Relaxed surfaces of S8Pt8Ge5As3 (P1)

Miller indices refer to the conventional cell with roughly a = 5.9 Å, b = 5.9 Å, c = 11.9 Å, alpha = 90.0°, beta = 89.5°, gamma = 89.9°. A slab's termination, or an adsorbate's site, needn't be the most stable one. Unless it was free, the lattice is the bulk crystal's, which may come from another functional.

A (001) slab (3 As, 5 Ge, 8 Pt and 8 S atoms), relaxed in r2SCAN with the first 16 atoms held:
24
Lattice="5.9148 0 0 0.0087 5.9277 0 0 0 24.513" pbc="T T F"
S 3.811 3.6 5.836
S 0.885 5.144 5.936
Pt 0.119 2.947 6.608
Pt 3.089 5.826 6.615
As 5.369 0.615 7.148
Ge 2.43 2.268 7.155
Ge 5.263 3.594 8.834
Ge 2.309 5.212 8.826
Pt 2.985 2.944 9.507
Pt 0.022 5.875 9.509
S 3.624 0.636 10.199
S 0.694 2.249 10.181
S 3.652 3.573 11.81
S 0.692 5.187 11.785
Pt 0.041 2.878 12.493
Pt 3.005 5.881 12.497
Ge 2.312 2.223 13.127
As 5.292 0.612 13.165
Ge 5.439 3.531 14.89
As 2.46 5.163 14.889
Pt 3.126 2.809 15.369
Pt 0.19 5.874 15.385
S 3.874 0.609 16.087
S 0.908 2.133 16.127

A (001) slab with H added as an adsorbate (3 As, 5 Ge, 1 H, 8 Pt and 8 S atoms), relaxed in r2SCAN with the first 16 atoms held:
25
Lattice="5.9148 0 0 0.0087 5.9277 0 0 0 24.513" pbc="T T F"
S 3.811 3.6 5.836
S 0.885 5.144 5.936
Pt 0.119 2.947 6.608
Pt 3.089 5.826 6.615
As 5.369 0.615 7.148
Ge 2.43 2.268 7.155
Ge 5.263 3.594 8.834
Ge 2.309 5.212 8.826
Pt 2.985 2.944 9.507
Pt 0.022 5.875 9.509
S 3.624 0.636 10.199
S 0.694 2.249 10.181
S 3.652 3.573 11.81
S 0.692 5.187 11.785
Pt 0.041 2.878 12.493
Pt 3.005 5.881 12.497
Ge 2.311 2.226 13.128
As 5.298 0.616 13.152
Ge 5.374 3.494 14.887
As 2.426 5.152 14.863
Pt 3.062 2.807 15.379
Pt 0.118 5.826 15.426
S 3.782 0.604 16.116
S 0.84 2.157 16.136
H 0.454 5.284 16.874

A (001) slab with H added as an adsorbate (3 As, 5 Ge, 1 H, 8 Pt and 8 S atoms), relaxed in r2SCAN with the first 16 atoms held:
25
Lattice="5.9148 0 0 0.0087 5.9277 0 0 0 24.513" pbc="T T F"
S 3.88 0.617 5.91
S 0.911 2.142 5.868
Pt 3.138 2.822 6.616
Pt 0.195 5.882 6.616
Ge 5.448 3.536 7.119
As 2.467 5.173 7.114
As 5.285 0.6 8.837
Ge 2.327 2.239 8.835
Pt 0.041 2.878 9.52
Pt 3.005 5.881 9.516
S 3.652 3.573 10.203
S 0.692 5.187 10.228
S 3.624 0.636 11.814
S 0.694 2.249 11.832
Pt 2.985 2.944 12.506
Pt 0.022 5.875 12.504
Ge 2.29 5.178 13.111
Ge 5.275 3.569 13.206
As 5.369 0.557 14.853
Ge 2.431 2.224 14.856
Pt 3.07 5.746 15.35
Pt 0.126 2.847 15.466
S 0.874 5.073 16.042
S 3.773 3.525 16.214
H 0.566 2.328 16.927

A (001) slab with S added as an adsorbate (3 As, 5 Ge, 8 Pt and 9 S atoms), relaxed in r2SCAN with the first 16 atoms held:
25
Lattice="5.9148 0 0 0.0087 5.9277 0 0 0 24.513" pbc="T T F"
S 3.88 0.617 5.91
S 0.911 2.142 5.868
Pt 3.138 2.822 6.616
Pt 0.195 5.882 6.616
Ge 5.448 3.536 7.119
As 2.467 5.173 7.114
As 5.285 0.6 8.837
Ge 2.327 2.239 8.835
Pt 0.041 2.878 9.52
Pt 3.005 5.881 9.516
S 3.652 3.573 10.203
S 0.692 5.187 10.228
S 3.624 0.636 11.814
S 0.694 2.249 11.832
Pt 2.985 2.944 12.506
Pt 0.022 5.875 12.504
Ge 5.253 3.607 13.148
Ge 2.312 5.211 13.203
As 5.26 0.582 14.824
Ge 2.288 2.39 14.778
Pt 2.895 0.067 15.427
Pt 5.918 2.915 15.422
S 0.686 5.144 16.129
S 3.744 3.181 16.453
S 3.286 1.384 17.439

A (001) slab with S added as an adsorbate (3 As, 5 Ge, 8 Pt and 9 S atoms), relaxed in r2SCAN with the first 16 atoms held:
25
Lattice="5.9148 0 0 0.0087 5.9277 0 0 0 24.513" pbc="T T F"
S 3.811 3.6 5.836
S 0.885 5.144 5.936
Pt 0.119 2.947 6.608
Pt 3.089 5.826 6.615
As 5.369 0.615 7.148
Ge 2.43 2.268 7.155
Ge 5.263 3.594 8.834
Ge 2.309 5.212 8.826
Pt 2.985 2.944 9.507
Pt 0.022 5.875 9.509
S 3.624 0.636 10.199
S 0.694 2.249 10.181
S 3.652 3.573 11.81
S 0.692 5.187 11.785
Pt 0.041 2.878 12.493
Pt 3.005 5.881 12.497
As 5.284 0.616 13.161
Ge 2.317 2.239 13.165
Ge 5.26 3.44 14.8
As 2.342 5.253 14.833
Pt 2.976 2.928 15.432
Pt 5.879 5.781 15.382
S 3.65 0.711 16.126
S 0.817 2.741 16.529
S 0.34 4.597 17.398

A (001) slab with S added as an adsorbate (3 As, 5 Ge, 8 Pt and 9 S atoms), relaxed in r2SCAN with the first 16 atoms held:
25
Lattice="5.9148 0 0 0.0087 5.9277 0 0 0 24.513" pbc="T T F"
S 3.811 3.6 5.836
S 0.885 5.144 5.936
Pt 0.119 2.947 6.608
Pt 3.089 5.826 6.615
As 5.369 0.615 7.148
Ge 2.43 2.268 7.155
Ge 5.263 3.594 8.834
Ge 2.309 5.212 8.826
Pt 2.985 2.944 9.507
Pt 0.022 5.875 9.509
S 3.624 0.636 10.199
S 0.694 2.249 10.181
S 3.652 3.573 11.81
S 0.692 5.187 11.785
Pt 0.041 2.878 12.493
Pt 3.005 5.881 12.497
Ge 2.313 2.196 13.133
As 5.251 0.609 13.158
Ge 5.349 3.491 14.852
As 2.372 5.095 15.164
Pt 0.06 5.853 15.345
Pt 3.05 2.755 15.385
S 0.787 2.123 16.106
S 3.825 0.643 16.16
S 1.261 4.988 17.233

A (001) slab with S added as an adsorbate (3 As, 5 Ge, 8 Pt and 9 S atoms), relaxed in r2SCAN with the first 16 atoms held:
25
Lattice="5.9148 0 0 0.0087 5.9277 0 0 0 24.513" pbc="T T F"
S 3.88 0.617 5.91
S 0.911 2.142 5.868
Pt 3.138 2.822 6.616
Pt 0.195 5.882 6.616
Ge 5.448 3.536 7.119
As 2.467 5.173 7.114
As 5.285 0.6 8.837
Ge 2.327 2.239 8.835
Pt 0.041 2.878 9.52
Pt 3.005 5.881 9.516
S 3.652 3.573 10.203
S 0.692 5.187 10.228
S 3.624 0.636 11.814
S 0.694 2.249 11.832
Pt 2.985 2.944 12.506
Pt 0.022 5.875 12.504
Ge 5.278 3.6 13.132
Ge 2.297 5.195 13.143
As 5.318 0.619 14.844
Ge 2.309 2.217 14.806
Pt 0.051 2.955 15.389
Pt 3.02 5.863 15.407
S 3.767 3.624 16.094
S 0.815 5.198 16.095
S 4.726 2.755 17.657

A (001) slab (3 As, 5 Ge, 8 Pt and 8 S atoms), relaxed in r2SCAN with the first 16 atoms held:
24
Lattice="5.9148 0 0 0.0087 5.9277 0 0 0 24.513" pbc="T T F"
S 3.88 0.617 5.91
S 0.911 2.142 5.868
Pt 3.138 2.822 6.616
Pt 0.195 5.882 6.616
Ge 5.448 3.536 7.119
As 2.467 5.173 7.114
As 5.285 0.6 8.837
Ge 2.327 2.239 8.835
Pt 0.041 2.878 9.52
Pt 3.005 5.881 9.516
S 3.652 3.573 10.203
S 0.692 5.187 10.228
S 3.624 0.636 11.814
S 0.694 2.249 11.832
Pt 2.985 2.944 12.506
Pt 0.022 5.875 12.504
Ge 5.252 3.601 13.13
Ge 2.294 5.19 13.129
Ge 2.41 2.253 14.846
As 5.35 0.61 14.853
Pt 0.098 2.944 15.375
Pt 3.066 5.812 15.364
S 0.868 5.133 16.047
S 3.794 3.595 16.15

A (001) slab (3 As, 5 Ge, 8 Pt and 8 S atoms), relaxed in HSE06+D4 with the first 16 atoms held:
24
Lattice="5.9148 0 0 0.0087 5.9277 0 0 0 24.513" pbc="T T F"
S 3.811 3.6 5.836
S 0.885 5.144 5.936
Pt 0.119 2.947 6.608
Pt 3.089 5.826 6.615
As 5.369 0.615 7.148
Ge 2.43 2.268 7.155
Ge 5.263 3.594 8.834
Ge 2.309 5.212 8.826
Pt 2.985 2.944 9.507
Pt 0.022 5.875 9.509
S 3.624 0.636 10.199
S 0.694 2.249 10.181
S 3.652 3.573 11.81
S 0.692 5.187 11.785
Pt 0.041 2.878 12.493
Pt 3.005 5.881 12.497
As 5.295 0.613 13.145
Ge 2.304 2.216 13.098
As 2.499 5.155 14.846
Ge 5.479 3.535 14.858
Pt 3.171 2.799 15.315
Pt 0.24 5.864 15.341
S 3.921 0.605 16.007
S 0.971 2.105 16.026

A (001) slab with H added as an adsorbate (3 As, 5 Ge, 1 H, 8 Pt and 8 S atoms), relaxed in HSE06+D4 with the first 16 atoms held:
25
Lattice="5.9148 0 0 0.0087 5.9277 0 0 0 24.513" pbc="T T F"
S 3.811 3.6 5.836
S 0.885 5.144 5.936
Pt 0.119 2.947 6.608
Pt 3.089 5.826 6.615
As 5.369 0.615 7.148
Ge 2.43 2.268 7.155
Ge 5.263 3.594 8.834
Ge 2.309 5.212 8.826
Pt 2.985 2.944 9.507
Pt 0.022 5.875 9.509
S 3.624 0.636 10.199
S 0.694 2.249 10.181
S 3.652 3.573 11.81
S 0.692 5.187 11.785
Pt 0.041 2.878 12.493
Pt 3.005 5.881 12.497
As 5.298 0.617 13.126
Ge 2.304 2.223 13.101
As 2.439 5.151 14.821
Ge 5.388 3.498 14.855
Pt 3.078 2.807 15.337
Pt 0.134 5.83 15.376
S 3.802 0.61 16.045
S 0.865 2.144 16.065
H 0.473 5.283 16.817

A (001) slab (3 As, 5 Ge, 8 Pt and 8 S atoms), relaxed in HSE06+D4 with the first 16 atoms held:
24
Lattice="5.9148 0 0 0.0087 5.9277 0 0 0 24.513" pbc="T T F"
S 3.88 0.617 5.91
S 0.911 2.142 5.868
Pt 3.138 2.822 6.616
Pt 0.195 5.882 6.616
Ge 5.448 3.536 7.119
As 2.467 5.173 7.114
As 5.285 0.6 8.837
Ge 2.327 2.239 8.835
Pt 0.041 2.878 9.52
Pt 3.005 5.881 9.516
S 3.652 3.573 10.203
S 0.692 5.187 10.228
S 3.624 0.636 11.814
S 0.694 2.249 11.832
Pt 2.985 2.944 12.506
Pt 0.022 5.875 12.504
Ge 5.247 3.605 13.106
Ge 2.291 5.185 13.104
As 5.37 0.611 14.816
Ge 2.428 2.246 14.815
Pt 0.12 2.938 15.335
Pt 3.094 5.808 15.325
S 0.901 5.119 15.963
S 3.83 3.609 16.07

A (001) slab with S added as an adsorbate (3 As, 5 Ge, 8 Pt and 9 S atoms), relaxed in HSE06+D4 with the first 16 atoms held:
25
Lattice="5.9148 0 0 0.0087 5.9277 0 0 0 24.513" pbc="T T F"
S 3.88 0.617 5.91
S 0.911 2.142 5.868
Pt 3.138 2.822 6.616
Pt 0.195 5.882 6.616
Ge 5.448 3.536 7.119
As 2.467 5.173 7.114
As 5.285 0.6 8.837
Ge 2.327 2.239 8.835
Pt 0.041 2.878 9.52
Pt 3.005 5.881 9.516
S 3.652 3.573 10.203
S 0.692 5.187 10.228
S 3.624 0.636 11.814
S 0.694 2.249 11.832
Pt 2.985 2.944 12.506
Pt 0.022 5.875 12.504
Ge 5.249 3.611 13.124
Ge 2.313 5.207 13.184
As 5.268 0.585 14.791
Ge 2.29 2.399 14.762
Pt 2.908 0.066 15.388
Pt 0.005 2.924 15.385
S 0.7 5.151 16.061
S 3.753 3.183 16.391
S 3.306 1.392 17.37
